Relaxed surfaces of BiIr5Al6Zn6O24 (P-3m1)

Miller indices refer to the conventional cell with roughly a = 6.0 Å, c = 14.4 Å. A slab's termination, or an adsorbate's site, needn't be the most stable one. Unless it was free, the lattice is the bulk crystal's, which may come from another functional.

A (0001) slab (12 Al, 2 Bi, 10 Ir, 48 O and 12 Zn atoms), relaxed in r2SCAN:
84
Lattice="5.8607 0 0 0 10.1511 0 0 0 29.665" pbc="T T F"
Bi 0 0.04 7.224
Zn 0 3.511 8.512
Zn 2.93 8.404 8.589
O 0 1.535 8.673
O 1.306 9.409 8.709
O 4.555 9.409 8.709
O 1.602 4.285 8.784
O 4.259 4.285 8.784
O 2.93 6.627 8.804
O 2.93 1.645 8.898
O 0 6.815 8.878
Al 2.93 3.416 9.67
Al 1.476 5.895 9.668
Al 4.385 5.895 9.668
Al 1.515 0.891 9.854
Al 4.345 0.891 9.854
Al 0 8.38 9.853
O 0 0.021 10.771
O 2.93 5.071 10.805
O 2.93 0.078 10.859
O 1.563 2.461 10.87
O 4.298 2.461 10.87
O 0 5.246 10.853
O 1.355 7.586 10.874
O 4.505 7.586 10.874
Zn 0 3.446 11.61
Zn 2.93 8.405 11.684
Ir 2.93 1.682 12.209
Ir 0 6.779 12.203
Zn 2.93 5.073 12.719
Zn 0 0.005 12.769
O 1.584 0.914 13.566
O 4.276 0.914 13.566
O 2.93 3.229 13.554
O 0 3.382 13.649
O 1.344 5.991 13.56
O 4.517 5.991 13.56
O 0 8.334 13.572
O 2.93 8.462 13.667
Ir 2.93 0.002 14.843
Ir 1.465 2.538 14.833
Ir 4.396 2.538 14.833
Ir 0 5.073 14.822
Ir 1.465 7.613 14.833
Ir 4.396 7.613 14.833
O 2.93 1.694 16.016
O 0 6.764 15.998
O 0 1.846 16.112
O 1.346 4.161 16.099
O 4.515 4.161 16.099
O 2.93 6.893 16.093
O 1.586 9.235 16.105
O 4.274 9.235 16.105
Zn 0 0.003 16.946
Zn 2.93 5.071 16.896
Ir 0 3.394 17.456
Ir 2.93 8.448 17.462
Zn 0 6.822 17.981
Zn 2.93 1.629 18.055
O 1.367 2.615 18.795
O 4.494 2.615 18.795
O 0 4.998 18.806
O 1.575 7.641 18.791
O 4.286 7.641 18.791
O 2.93 9.981 18.812
O 0 0.004 18.861
O 2.93 5.055 18.895
Al 1.415 4.184 19.811
Al 4.446 4.184 19.811
Al 2.93 6.847 19.812
Al 0 1.659 19.995
Al 1.454 9.331 19.997
Al 4.406 9.331 19.997
O 0 3.431 20.767
O 2.93 8.412 20.787
O 1.328 0.791 20.881
O 4.532 0.791 20.881
O 0 8.599 20.861
O 2.93 3.541 20.992
O 1.624 5.817 20.956
O 4.236 5.817 20.956
Zn 0 6.823 21.076
Zn 2.93 1.564 21.153
Bi 2.93 5.035 22.441
